Relaxed point defects in CuLiSe2Sr4F6 (P-4m2)

Each is one defect in a periodic cell, named by the atoms that it adds and removes. Nearby atoms may have rearranged, and its site needn't be the most stable one. Unless it was free, the lattice is the bulk crystal's, which may come from another functional.

Se in place of one Li atom (Cu8F48Li7Se17Sr32, charge +1), loosely relaxed in r2SCAN:
112
Lattice="8.1682 8.1682 0 -8.1682 8.1682 0 0 0 14.6677" pbc="T T T"
Cu 0.012 8.191 0.002
Cu 4.07 8.191 0.005
Li 2.044 14.237 0.007
Se -6.132 9.413 0.473
Se -0.181 2.133 1.487
Se -4.082 6.161 1.464
Se -0.007 6.156 1.48
Se 4.09 6.155 1.48
Se -0.007 10.243 1.472
Se 4.089 10.245 1.473
Se -3.909 10.296 1.473
Se -0.002 14.33 1.462
Sr 2.038 4.128 3.01
Sr -2.013 8.174 3.049
Sr 2.041 8.184 3.016
Sr 6.092 8.176 3.05
Sr 2.04 12.236 3.034
Sr -2.079 4.138 3.057
Sr -2.005 12.306 3.059
Sr -6.126 8.075 3.17
F 2.041 2.048 4.401
F -2.044 2.062 4.441
F -4.093 4.1 4.447
F 0 4.094 4.417
F 4.079 4.093 4.414
F 2.04 6.135 4.438
F 0.009 8.177 4.44
F 4.071 8.176 4.442
F -2.044 10.23 4.44
F 2.041 10.214 4.445
F 0.007 12.268 4.448
F -2.048 6.145 4.471
F 6.128 6.145 4.471
F -4.064 8.161 4.466
F 8.145 8.161 4.465
F 2.041 14.238 4.511
Sr -0.004 2.053 5.882
Sr -4.074 6.122 5.932
Sr 0.006 6.135 5.89
Sr 4.076 6.135 5.89
Sr -4.083 10.221 5.882
Sr -0.001 10.215 5.887
Sr 4.083 10.215 5.887
Sr -0.014 14.29 5.932
F 0.001 0.01 7.347
F -2.038 2.042 7.326
F 2.041 2.041 7.316
F -4.077 4.08 7.337
F 0.004 4.086 7.317
F 4.078 4.086 7.317
F -2.033 6.129 7.343
F 2.041 6.13 7.323
F 6.114 6.129 7.342
F -4.087 8.178 7.348
F -0.003 8.175 7.333
F 4.086 8.175 7.333
F -2.048 10.21 7.325
F 2.041 10.213 7.323
F -0.008 12.249 7.336
F -6.127 6.134 7.356
Sr -2.026 4.077 8.769
Sr 2.041 4.088 8.765
Sr -6.127 8.175 8.792
Sr -2.039 8.175 8.786
Sr 2.042 8.172 8.771
Sr 6.123 8.175 8.786
Sr -2.059 12.247 8.768
Sr 2.042 12.247 8.767
F -2.033 2.047 10.224
F 2.043 2.049 10.219
F 0.009 4.088 10.217
F 4.075 4.088 10.218
F -2.017 6.122 10.203
F 2.042 6.133 10.191
F 6.101 6.122 10.201
F 0.003 8.174 10.233
F 4.081 8.174 10.232
F -2.051 10.216 10.223
F 2.043 10.213 10.206
F -0.007 12.231 10.198
F 4.091 12.231 10.201
F 2.043 14.286 10.221
F 0.001 0.002 10.251
F -4.084 8.171 10.251
Sr 0.007 2.081 11.635
Sr -4.038 6.075 11.584
Sr 0.033 6.127 11.633
Sr 4.052 6.129 11.633
Sr -4.091 10.249 11.638
Sr 0.013 10.209 11.624
Sr 4.073 10.206 11.625
Sr -0.045 14.24 11.581
Se -6.125 7.998 13.013
Se -2.05 4.109 13.171
Se 2.039 4.156 13.189
Se -2.043 8.176 13.183
Se 2.042 8.202 13.203
Se 6.128 8.176 13.186
Se 2.045 12.248 13.178
Se -2.033 12.275 13.172
Cu -4.092 4.1 14.643
Cu -0.007 4.136 14.63
Cu 4.089 4.142 14.624
Cu -4.018 8.14 14.594
Cu 8.102 8.122 14.592
Li -1.939 10.247 14.582
Li 6.027 10.248 14.585
Cu 0.01 12.264 14.638
Li -2.021 6.122 14.665
Li 6.104 6.12 14.665
Li 2.042 6.152 14.661
Li 2.042 10.231 14.664

Se in place of one Li atom (Cu8F48Li7Se17Sr32, charge +3), loosely relaxed in r2SCAN:
112
Lattice="8.1682 8.1682 0 -8.1682 8.1682 0 0 0 14.6677" pbc="T T T"
Li -2.043 6.125 0.003
Li 6.125 6.124 0.003
Li 2.043 6.205 0.043
Se -6.15 10.104 0.069
Li 2.043 14.206 0.053
Se -0.103 2.046 1.531
Se 0.005 6.08 1.457
Se 4.078 6.078 1.456
Se -4.093 6.177 1.459
Se -3.987 10.213 1.524
Se -0.029 10.212 1.46
Se 4.11 10.213 1.461
Se 0.009 14.347 1.456
Sr 2.041 8.186 3.045
Sr -2.099 4.13 3.089
Sr 2.04 4.154 3.126
Sr -6.126 8.104 3.136
Sr -1.988 8.131 3.087
Sr 6.069 8.128 3.09
Sr 2.039 12.233 3.051
Sr -1.984 12.297 3.088
F -2.033 2.045 4.4
F 2.041 2.046 4.402
F -0.018 4.088 4.422
F -4.067 8.166 4.43
F 0.018 8.157 4.438
F 4.064 8.157 4.441
F 8.15 8.165 4.427
F -2.052 10.214 4.402
F 2.042 10.209 4.432
F -4.068 12.256 4.421
F 0.018 12.266 4.443
F 4.064 12.266 4.442
F -2.044 6.129 4.477
F 6.126 6.128 4.477
F 2.042 6.15 4.472
F 2.041 14.271 4.477
Sr -0.003 2.042 5.889
Sr -4.088 6.124 5.927
Sr 0.004 6.13 5.921
Sr 4.079 6.129 5.922
Sr -4.083 10.212 5.891
Sr 0.007 10.209 5.884
Sr 4.078 10.21 5.884
Sr 0.003 14.294 5.925
F 0.004 0.008 7.334
F -2.041 2.041 7.305
F 2.041 2.042 7.328
F 0.005 4.078 7.329
F 4.079 4.078 7.331
F -2.041 6.126 7.335
F 6.125 6.127 7.335
F -4.089 8.176 7.335
F 0.004 8.173 7.332
F 4.08 8.174 7.332
F -2.042 10.21 7.306
F 2.042 10.21 7.33
F 0.003 12.247 7.331
F 4.081 12.247 7.332
F -6.127 6.127 7.359
F 2.041 6.126 7.355
Sr -2.044 4.079 8.744
Sr -2.039 8.172 8.747
Sr 6.123 8.172 8.746
Sr -2.042 12.248 8.745
Sr 2.043 4.087 8.77
Sr -6.127 8.166 8.772
Sr 2.042 8.173 8.776
Sr 2.043 12.246 8.775
F -0.001 4.101 10.236
F 4.084 4.101 10.24
F -2.036 6.125 10.194
F 6.121 6.127 10.194
F -4.084 8.152 10.242
F -0.009 8.185 10.225
F 4.094 8.186 10.224
F -2.022 10.21 10.195
F 2.042 10.21 10.227
F 6.105 10.209 10.195
F -0.01 12.231 10.219
F 4.095 12.23 10.22
F -0.002 16.321 10.242
F 2.042 2.04 10.251
F -6.126 6.135 10.261
F 2.042 6.121 10.254
Sr -0.06 2.048 11.535
Sr -4.025 10.214 11.538
Sr -4.041 6.068 11.569
Sr -0.028 6.178 11.58
Sr 4.113 6.181 11.579
Sr 0.019 10.208 11.613
Sr 4.065 10.205 11.613
Sr -0.043 14.236 11.57
Se 2.042 4.173 13.142
Se -6.128 8.067 13.128
Se -1.998 4.081 13.214
Se -2.092 8.172 13.215
Se 2.042 8.155 13.209
Se 6.181 8.173 13.219
Se -2.087 12.25 13.214
Se 2.042 12.276 13.207
Li -1.962 10.214 14.6
Li 6.039 10.215 14.6
Cu 0.06 4.045 14.652
Cu 4.021 4.04 14.652
Cu -4.077 4.082 14.655
Cu -8.108 8.224 14.664
Cu -4.135 8.217 14.661
Cu -0.015 8.167 14.66
Cu 4.099 8.166 14.66
Li 2.041 10.211 14.661
Cu -0.01 12.252 14.655

Se in place of one Li atom (Cu8F48Li7Se17Sr32, charge -1), loosely relaxed in r2SCAN:
112
Lattice="8.1682 8.1682 0 -8.1682 8.1682 0 0 0 14.6677" pbc="T T T"
Se 1.156 1.175 0.017
Cu 0.038 4.208 0.014
Li -2.027 6.144 -0.001
Li 2.044 6.17 0.006
Cu 4.048 8.173 0.049
Li 2.061 10.226 0
Li -1.96 2.023 0.056
Se -4.111 6.166 1.444
Se 4.053 6.14 1.516
Se -0.009 6.218 1.5
Se -3.947 10.235 1.51
Se 0.04 10.229 1.479
Se 4.08 10.236 1.49
Se -0.075 14.161 1.513
Se -0.174 2.353 1.83
Sr -6.153 8.266 2.92
Sr 2.044 4.133 3.018
Sr -2.05 8.227 3.009
Sr 2.036 8.203 3.022
Sr 6.095 8.207 3.045
Sr -2.062 12.24 3.03
Sr 2.029 12.275 3.008
Sr -2.111 4.207 3.085
F -0.013 0.021 4.423
F -6.14 6.176 4.409
F -4.116 8.201 4.414
F 0.003 8.204 4.448
F 0.002 12.268 4.446
F -2.079 2.091 4.498
F 2.048 2.081 4.459
F 4.081 4.106 4.463
F -0.022 4.164 4.51
F -2.063 6.215 4.49
F 2.047 6.167 4.47
F 6.12 6.151 4.461
F 4.077 8.196 4.462
F -2.033 10.226 4.489
F 2.048 10.241 4.461
F 4.035 12.295 4.472
Sr 0.004 2.067 5.86
Sr 4.089 6.143 5.89
Sr -4.109 6.176 5.88
Sr 0.007 6.168 5.897
Sr -4.091 10.22 5.876
Sr 0.009 10.233 5.88
Sr 4.082 10.233 5.899
Sr 0.007 14.323 5.863
F 0.015 0.017 7.329
F -2.029 2.042 7.347
F 2.044 2.045 7.333
F -4.061 4.107 7.331
F 0.02 4.097 7.345
F 4.093 4.094 7.332
F -6.128 6.139 7.317
F -2.039 6.129 7.333
F 2.053 6.135 7.337
F 6.139 6.138 7.331
F -4.072 8.189 7.322
F 0.027 8.198 7.333
F 4.103 8.185 7.34
F -2.032 10.22 7.329
F 2.049 10.216 7.331
F 0.015 12.271 7.321
Sr -1.994 4.061 8.787
Sr 2.051 4.077 8.789
Sr -6.105 8.171 8.801
Sr -2.004 8.173 8.77
Sr 2.063 8.174 8.782
Sr 6.152 8.174 8.799
Sr 2.064 12.248 8.76
Sr -2.029 12.254 8.773
F -6.081 6.085 10.163
F -1.956 6.106 10.176
F 2.053 6.133 10.18
F -4.011 8.145 10.158
F -8.15 8.153 10.234
F 0.034 8.168 10.217
F 4.096 8.168 10.214
F -6.093 10.213 10.21
F -2.009 10.212 10.199
F 2.07 10.213 10.202
F -4.067 12.242 10.203
F 0.024 12.235 10.197
F 4.124 12.201 10.189
F -2.022 14.284 10.199
F -1.994 2.027 10.255
F 0.032 4.049 10.252
Sr -3.965 6.054 11.575
Sr 4.069 6.101 11.629
Sr 0.03 10.199 11.642
Sr 0.034 14.255 11.61
Sr 0.053 6.114 11.656
Sr -4.046 10.205 11.651
Sr 4.105 10.196 11.652
Sr 0.095 2.01 11.751
Se -5.85 7.981 12.848
Se 5.993 8.086 13.144
Se -2.005 4.056 13.226
Se 2.066 4.219 13.165
Se -1.958 8.16 13.168
Se 2.06 8.207 13.19
Se -2.036 12.217 13.157
Se 2.069 12.24 13.177
Li -6.144 6.194 14.61
Cu -3.973 8.212 14.649
Cu 0.002 12.209 14.607
Cu -0.441 15.877 14.646
Cu -4.068 4.098 14.66
Li 5.971 5.972 14.666
Cu 0.032 8.203 14.666
Li -1.999 10.209 14.664
Cu -4.15 12.173 14.656

Se in place of one Li atom (Cu8F48Li7Se17Sr32, charge -3), relaxed in r2SCAN:
112
Lattice="8.1682 8.1682 0 -8.1682 8.1682 0 0 0 14.6677" pbc="T T T"
Cu -4.029 4.045 0.005
Cu 4.14 8.206 0.004
Li 2.073 10.21 0.026
Li -1.431 2.035 0.212
Se 0.006 6.128 1.418
Se -3.988 10.21 1.433
Se 0.007 14.292 1.418
Se -4.079 6.11 1.493
Se 4.089 6.142 1.492
Se 0.023 10.21 1.488
Se 4.08 10.21 1.501
Se -0.307 2.041 2.498
Sr 1.937 3.999 2.891
Sr -6.23 8.252 2.892
Sr -2.085 8.189 2.965
Sr 2.018 8.156 2.989
Sr -2.083 12.231 2.966
Sr 2.018 12.265 2.989
Sr -2.142 4.121 3.144
Sr 6.025 8.129 3.145
F 4.048 4.067 4.402
F 2.007 6.119 4.422
F -4.121 8.185 4.402
F -0.026 8.18 4.422
F -0.026 12.241 4.422
F 2.007 14.301 4.423
F -2.082 6.212 4.491
F 3.965 8.148 4.512
F -6.078 10.211 4.504
F -2.058 10.21 4.455
F 1.993 10.21 4.459
F 3.966 12.271 4.511
F -2.082 14.208 4.492
F -0.05 4.227 4.586
F -0.048 16.192 4.586
F 5.89 10.207 4.715
Sr -0.049 2.041 5.766
Sr -0.042 10.21 5.848
Sr 4.034 6.083 5.859
Sr -4.134 6.168 5.859
Sr -0.013 6.171 5.904
Sr -4.109 10.21 5.858
Sr -0.013 14.25 5.904
Sr 3.968 10.21 5.963
F 2.028 2.042 7.338
F -4.103 4.107 7.343
F -2.073 6.144 7.329
F 2.029 6.137 7.319
F 6.096 6.108 7.329
F 4.066 8.145 7.343
F -4.092 8.18 7.316
F -0.012 8.205 7.334
F -2.055 10.21 7.324
F -4.092 12.24 7.316
F -0.012 12.216 7.334
F 2.029 14.283 7.318
F 0.006 4.094 7.354
F 1.956 10.21 7.354
F 6.1 10.21 7.39
F 0.005 16.326 7.354
Sr -2.009 4.068 8.773
Sr 2.047 4.077 8.799
Sr -6.121 8.175 8.799
Sr -2.05 8.192 8.794
Sr 2.039 8.188 8.783
Sr 6.159 8.184 8.774
Sr -2.05 12.228 8.793
Sr 2.039 12.232 8.783
F -1.964 6.131 10.145
F 2.07 6.183 10.109
F 2.071 14.237 10.109
F -1.964 14.289 10.145
F -2.023 2.042 10.217
F 0.018 4.101 10.214
F -8.149 8.151 10.214
F -4.05 8.164 10.174
F 0.009 8.2 10.198
F 4.102 8.234 10.163
F -6.1 10.21 10.215
F -2.06 10.21 10.236
F 2.058 10.21 10.212
F 0.009 12.22 10.197
F 4.102 12.187 10.163
F -4.05 12.256 10.173
Sr -3.986 6.039 11.558
Sr 0.066 6.153 11.636
Sr 4.181 6.213 11.558
Sr 0.065 14.265 11.635
Sr 0.054 2.043 11.688
Sr 0.006 10.21 11.664
Sr 4.138 10.21 11.693
Sr -4.184 10.211 11.789
Se 2.278 4.489 12.932
Se -5.893 7.762 12.932
Se -2.05 4.113 13.158
Se 6.12 8.14 13.158
Se -1.987 8.17 13.168
Se 2.07 8.259 13.179
Se 2.071 12.161 13.178
Se -1.985 12.25 13.168
Se 1.094 2.042 14.415
Cu 0.173 4.23 14.485
Cu -7.98 8.014 14.474
Cu 4.056 4.083 14.616
Li -2.05 6.116 14.639
Li 6.12 6.137 14.639
Li 2.11 6.21 14.621
Cu -4.112 8.17 14.617
Cu 0.026 8.183 14.642
Li -2.004 10.21 14.647
Cu 0.027 12.239 14.641
Li 2.111 14.208 14.622

Se in place of one Li atom (Cu8F48Li7Se17Sr32, charge -2, atomic moments summing to 0.6 μB), relaxed in r2SCAN:
112
Lattice="8.1682 8.1682 0 -8.1682 8.1682 0 0 0 14.6677" pbc="T T T"
Se 0.91 2.042 0.046
Cu -4.043 4.067 0.007
Cu 4.125 8.185 0.008
Li 2.078 10.21 0.007
Li -1.682 2.041 0.165
Se 0.006 6.103 1.416
Se -4.001 10.21 1.443
Se 0.005 14.316 1.416
Se -4.086 6.131 1.478
Se 4.082 6.121 1.479
Se 0.032 10.21 1.465
Se 4.093 10.21 1.482
Se -0.311 2.042 2.438
Sr 1.966 4.023 2.937
Sr -6.202 8.229 2.936
Sr -2.075 8.196 2.965
Sr 2.02 8.153 2.982
Sr -2.075 12.224 2.966
Sr 2.02 12.267 2.982
Sr -2.151 4.159 3.129
Sr 6.018 8.093 3.129
F 4.051 4.068 4.403
F 2.014 6.111 4.417
F -4.117 8.184 4.402
F -0.016 8.174 4.408
F -2.049 10.21 4.447
F 2.012 10.21 4.438
F -0.017 12.246 4.408
F 2.014 14.309 4.417
F -2.076 6.214 4.483
F 3.981 8.144 4.495
F -6.093 10.21 4.502
F 3.981 12.275 4.495
F -2.076 14.207 4.483
F -0.052 4.195 4.567
F -0.051 16.224 4.567
F 5.948 10.209 4.65
Sr -0.035 2.042 5.821
Sr -0.021 10.21 5.843
Sr 4.045 6.087 5.87
Sr -4.124 6.164 5.87
Sr -0.007 6.161 5.897
Sr -4.098 10.21 5.862
Sr 4.003 10.21 5.938
Sr -0.007 14.259 5.897
F 2.032 2.042 7.34
F -4.088 4.101 7.341
F -2.06 6.135 7.331
F 2.033 6.132 7.322
F 6.108 6.117 7.331
F -4.086 8.18 7.32
F 0.002 8.197 7.325
F 4.08 8.151 7.341
F -2.043 10.21 7.317
F 1.988 10.21 7.342
F -4.087 12.24 7.32
F 0.003 12.223 7.325
F 2.033 14.288 7.322
F 0.008 4.091 7.36
F -8.16 8.161 7.36
F 6.109 10.21 7.384
Sr -2.01 4.067 8.792
Sr 2.049 4.076 8.804
Sr -6.119 8.175 8.803
Sr -2.033 8.182 8.78
Sr 2.05 8.185 8.781
Sr 6.159 8.184 8.792
Sr -2.033 12.237 8.78
Sr 2.05 12.235 8.781
F 2.072 6.173 10.134
F 2.073 14.247 10.134
F -1.996 2.041 10.248
F 0.022 4.086 10.237
F -1.979 6.132 10.167
F -8.146 8.165 10.237
F -4.038 8.169 10.179
F 0.018 8.195 10.204
F 4.104 8.215 10.189
F -6.092 10.21 10.218
F -2.031 10.21 10.221
F 2.067 10.21 10.219
F 0.017 12.224 10.203
F 4.105 12.205 10.189
F -4.038 12.251 10.179
F -1.979 14.288 10.167
Sr -4.015 6.075 11.581
Sr 0.059 6.151 11.625
Sr 4.153 6.176 11.58
Sr 0.059 14.268 11.625
Sr 0.082 2.042 11.733
Sr -4.089 10.21 11.7
Sr 0.022 10.21 11.661
Sr 4.134 10.21 11.681
Se 2.234 4.339 12.95
Se -5.934 7.913 12.951
Se -2.06 4.114 13.157
Se 6.108 8.137 13.157
Se -1.99 8.169 13.17
Se 2.078 8.218 13.182
Se 2.078 12.201 13.182
Se -1.99 12.25 13.17
Cu 0.113 4.282 14.384
Cu 0.113 16.138 14.384
Li -6.064 6.096 14.611
Li -2.055 6.129 14.641
Li 6.114 6.123 14.641
Li 2.104 6.155 14.611
Cu -4.105 8.206 14.611
Cu 0.031 8.168 14.637
Li -2.011 10.21 14.648
Cu -4.106 12.214 14.611
Cu 0.031 12.252 14.638

Se in place of one Sr atom (Cu8F48Li8Se17Sr31, charge -2, atomic moments summing to 1.5 μB), loosely relaxed in r2SCAN:
112
Lattice="8.1682 8.1682 0 -8.1682 8.1682 0 0 0 14.6677" pbc="T T T"
Li -2.02 10.208 0.032
Li 2.017 10.208 0.031
Li -2 6.151 0.081
Li 1.997 6.151 0.082
Cu -4.003 8.141 0.096
Cu 4 8.141 0.097
Cu -0.002 8.158 0.05
Cu -3.998 12.276 0.1
Cu -0.002 12.258 0.051
Cu 3.995 12.276 0.1
Li -1.998 14.27 0.08
Li 1.995 14.27 0.08
Se -0.001 2.04 1.401
Se -4.04 10.207 1.541
Se 0 10.21 1.527
Se 4.036 10.207 1.541
Se -4.085 6.126 1.569
Se 4.084 6.125 1.569
Se -0.002 6.199 1.587
Se -0.003 14.215 1.59
Sr -2.035 4.093 2.986
Sr 2.032 4.093 2.985
Sr -6.137 8.153 2.986
Sr 6.134 8.154 2.986
Sr -2.024 8.176 3.062
Sr 2.022 8.176 3.062
Sr -2.021 12.242 3.059
Sr 2.019 12.241 3.06
F 2.041 2.04 4.378
F -4.073 4.082 4.442
F -0.001 4.091 4.386
F 4.07 4.082 4.442
F -4.099 8.166 4.442
F 4.097 8.166 4.442
F 6.125 10.208 4.378
F -0.001 16.324 4.388
F -6.128 6.13 4.473
F -2.043 6.117 4.472
F 2.041 6.117 4.472
F 6.125 6.13 4.473
F -0.001 8.188 4.513
F -2.031 10.209 4.498
F 2.029 10.209 4.499
F -0.001 12.228 4.515
Sr -0.002 2.039 5.821
Sr -4.086 6.124 5.887
Sr -0.001 6.116 5.895
Sr 4.083 6.125 5.887
Sr -4.097 10.208 5.881
Sr -0.001 10.207 5.949
Sr 4.095 10.208 5.881
Sr -0.001 14.301 5.895
F -0.001 0.016 7.232
F -2.024 2.04 7.223
F 2.022 2.041 7.222
F -0.001 4.062 7.226
F -2.049 6.141 7.332
F 2.046 6.141 7.332
F -4.068 8.163 7.322
F 4.065 8.163 7.322
F -4.066 12.254 7.321
F 4.064 12.254 7.321
F -2.048 14.277 7.332
F 2.045 14.277 7.333
F -0.001 8.159 7.376
F -2.051 10.209 7.366
F 2.049 10.209 7.366
F -0.002 12.258 7.375
Sr -2.042 4.079 8.773
Sr 2.039 4.08 8.774
Sr -6.132 8.171 8.775
Sr -2.048 8.154 8.821
Sr 2.046 8.155 8.822
Sr 6.129 8.172 8.775
Sr -2.048 12.263 8.822
Sr 2.045 12.263 8.822
F -0.002 4.452 9.936
F -5.743 10.209 9.933
F 5.745 10.21 9.936
F -0.002 15.998 9.962
F -4.12 4.13 10.25
F 4.118 4.131 10.249
F -4.053 8.119 10.248
F 4.051 8.12 10.247
F -2.026 10.209 10.245
F 2.025 10.209 10.246
F -6.094 6.107 10.253
F -2.084 6.145 10.257
F 2.081 6.145 10.256
F 6.092 6.107 10.253
F -0.001 8.159 10.275
F -0.001 12.26 10.274
Sr -4.108 10.208 11.633
Sr 4.107 10.207 11.634
Sr -4.089 6.126 11.673
Sr -0.001 6.062 11.653
Sr 4.085 6.127 11.671
Sr -0.001 10.21 11.689
Sr -0.002 14.359 11.657
Se 0.003 2.08 11.945
Se -2.018 8.174 13.247
Se 2.014 8.174 13.248
Se -2.018 12.241 13.249
Se 2.014 12.242 13.248
Se -2.231 4.179 13.287
Se 2.225 4.178 13.287
Se -5.947 8.072 13.282
Se 5.943 8.071 13.282
Cu -0.002 0.745 13.879
Cu -0.002 3.367 13.916
Li -5.991 10.206 14.638
Li 5.988 10.207 14.637

Se in place of one Sr atom (Cu8F48Li8Se17Sr31, charge -4), relaxed in r2SCAN:
112
Lattice="8.1682 8.1682 0 -8.1682 8.1682 0 0 0 14.6677" pbc="T T T"
Cu -4.092 4.091 0.038
Cu -0.013 4.1 0.015
Cu 4.072 4.094 0.045
Li -2.049 6.142 0.049
Cu -4.096 8.16 0.044
Cu 4.078 8.164 0.038
Cu 8.155 8.154 0.014
Li -2.075 10.21 0.037
Li -2.049 14.281 0.05
Li 2.025 6.151 0.068
Cu -0.032 8.168 0.05
Li 2.018 10.211 0.065
Cu -0.032 12.255 0.052
Li 2.024 14.27 0.068
Se -0.012 2.043 1.525
Se -4.082 10.21 1.535
Se 4.058 10.211 1.527
Se -4.094 6.12 1.574
Se 4.075 6.135 1.576
Se -0.014 6.157 1.554
Se -0.022 10.211 1.57
Se -0.015 14.267 1.556
Sr -2.062 4.092 3.013
Sr 2.048 4.094 3.024
Sr -6.119 8.159 3.024
Sr 6.106 8.161 3.013
Sr -2.054 8.178 3.085
Sr 2.023 8.177 3.079
Sr -2.052 12.244 3.084
Sr 2.021 12.245 3.08
F -0.012 4.136 4.348
F -0.012 16.286 4.346
F -6.085 10.211 4.364
F 6.058 10.211 4.373
F 4.08 4.083 4.475
F -2.041 6.126 4.485
F 2.026 6.139 4.486
F 6.127 6.127 4.485
F -4.089 8.17 4.477
F -0.011 8.184 4.513
F 4.07 8.189 4.473
F -2.041 10.211 4.529
F 2.024 10.211 4.523
F -0.011 12.237 4.515
F 4.069 12.233 4.473
F 2.026 14.283 4.487
Sr -0.022 2.041 5.734
Sr -4.083 6.097 5.917
Sr 4.086 6.154 5.916
Sr -0.013 6.134 5.992
Sr -4.082 10.21 6.015
Sr -0.003 10.209 6
Sr 4.074 10.211 5.986
Sr -0.013 14.287 5.991
F -0.005 0.065 7.09
F -2.001 2.041 7.142
F 1.96 2.04 7.075
F -0.004 4.017 7.089
F 4.11 4.156 7.307
F -6.091 6.09 7.326
F -2.086 6.135 7.349
F 2.08 6.161 7.325
F -4.058 8.095 7.308
F -4.092 4.093 7.381
F 6.083 6.116 7.35
F -0.019 8.185 7.416
F 4.076 8.159 7.381
F -2.015 10.209 7.41
F 2.028 10.21 7.42
F -0.02 12.235 7.417
Sr 2.004 4.014 8.74
Sr -6.164 8.239 8.74
Sr -1.918 4.017 8.815
Sr 6.25 8.236 8.816
Sr -2.118 8.143 8.91
Sr 2.045 8.108 8.908
Sr -2.12 12.274 8.91
Sr 2.047 12.31 8.908
F -4.597 10.21 9.071
F 0.023 5.412 9.247
F 0.023 15.016 9.255
F 5.163 10.21 9.575
Se 0.286 2.044 10.344
F -0.028 8.183 10.336
F -2.045 10.209 10.339
F 1.99 10.21 10.3
F -0.028 12.235 10.334
F -4.155 4.168 10.394
F 4.046 4.207 10.378
F -6.018 6.116 10.382
F -2.174 6.113 10.364
F 2.151 6.132 10.381
F 5.994 6.136 10.363
F -4.123 8.043 10.376
F 4.014 8.082 10.392
Sr -0.002 5.982 11.548
Sr -4.364 10.209 11.465
Sr 4.119 10.208 11.644
Sr -0.002 14.434 11.553
Sr -0.038 10.209 11.728
Sr -4.099 6.113 11.816
Sr 4.071 6.14 11.817
Se -2.074 4.111 13.299
Se 2.058 4.135 13.332
Se -6.111 8.117 13.331
Se 6.096 8.142 13.298
Se -2.046 8.179 13.279
Se 2.001 8.187 13.294
Se -2.047 12.242 13.281
Se 2 12.233 13.294
Li -1.989 2.043 14.624
Li 1.976 2.042 14.623

Se in place of one Sr atom (Cu8F48Li8Se17Sr31, charge -1, atomic moments summing to 2.2 μB), relaxed in r2SCAN:
112
Lattice="8.1682 8.1682 0 -8.1682 8.1682 0 0 0 14.6677" pbc="T T T"
Cu -0.002 8.148 0.041
Li -2.015 10.211 0.019
Li 2.011 10.21 0.02
Cu -0.001 12.273 0.038
Li -2.016 6.151 0.067
Li 2.013 6.151 0.068
Cu -3.993 8.148 0.091
Cu 3.989 8.148 0.091
Cu -4 12.268 0.087
Cu 3.997 12.268 0.088
Li -2.02 14.264 0.065
Li 2.019 14.264 0.066
Se 0 2.042 1.41
Se -4.085 6.126 1.546
Se 4.085 6.126 1.546
Se -0.002 6.16 1.534
Se -4.035 10.209 1.534
Se -0.003 10.214 1.515
Se 4.03 10.209 1.535
Se -0.001 14.272 1.522
Sr -2.041 4.103 3.009
Sr 2.038 4.103 3.008
Sr -6.128 8.15 3.008
Sr 6.125 8.151 3.008
Sr -2.015 8.165 3.055
Sr 2.013 8.166 3.054
Sr -2.016 12.256 3.053
Sr 2.014 12.255 3.054
F 2.043 2.043 4.385
F -4.082 4.087 4.435
F -0.002 4.088 4.391
F 4.08 4.087 4.435
F -4.087 8.167 4.436
F 4.085 8.167 4.436
F 6.123 10.21 4.385
F -0.001 16.333 4.387
F -6.128 6.133 4.464
F -2.043 6.12 4.466
F 2.04 6.12 4.466
F 6.126 6.133 4.464
F -0.001 8.182 4.489
F -2.03 10.212 4.477
F 2.029 10.211 4.477
F -0.001 12.242 4.486
Sr -0.002 2.042 5.837
Sr -4.085 6.126 5.894
Sr -0.001 6.119 5.894
Sr 4.083 6.127 5.894
Sr -4.092 10.211 5.882
Sr 0 10.212 5.93
Sr 4.09 10.212 5.883
Sr -0.001 14.304 5.894
F -0.001 0.015 7.243
F -2.029 2.043 7.235
F 2.027 2.042 7.235
F -0.001 4.07 7.246
F -2.045 6.138 7.331
F 2.042 6.138 7.331
F -4.071 8.168 7.32
F 4.068 8.168 7.32
F -4.071 12.253 7.321
F 4.069 12.253 7.321
F -2.044 14.283 7.33
F 2.043 14.283 7.33
F -0.001 8.164 7.358
F -2.047 10.211 7.353
F 2.046 10.211 7.353
F -0.001 12.258 7.357
Sr -2.03 4.068 8.775
Sr 2.027 4.068 8.776
Sr -6.141 8.183 8.774
Sr -2.047 8.159 8.802
Sr 2.045 8.16 8.802
Sr 6.138 8.184 8.774
Sr -2.047 12.262 8.801
Sr 2.045 12.262 8.801
F -0.002 4.345 10.023
F -5.827 10.21 9.995
F 5.824 10.21 9.994
F -0.002 16.067 10.017
F -4.114 4.122 10.239
F 4.111 4.121 10.239
F -6.1 6.112 10.243
F -2.069 6.14 10.242
F 2.066 6.14 10.242
F 6.098 6.112 10.244
F -4.057 8.13 10.239
F 4.054 8.129 10.238
F -2.027 10.21 10.235
F 2.025 10.211 10.235
F -0.001 8.161 10.26
F -0.001 12.26 10.26
Sr -4.084 6.126 11.636
Sr -0.001 6.075 11.624
Sr 4.081 6.126 11.635
Sr -4.104 10.208 11.609
Sr 4.102 10.208 11.609
Sr -0.001 14.344 11.625
Sr -0.001 10.209 11.665
Se -0.003 2.016 12.183
Se -2.024 8.171 13.238
Se 2.02 8.17 13.238
Se -2.027 12.248 13.234
Se 2.024 12.248 13.236
Se -2.222 4.154 13.283
Se 2.218 4.153 13.283
Se -5.943 8.093 13.289
Se 5.939 8.094 13.289
Cu -0.002 3.528 14.047
Cu -0.002 0.521 14.074
Li -5.99 10.208 14.657
Li 5.987 10.208 14.657
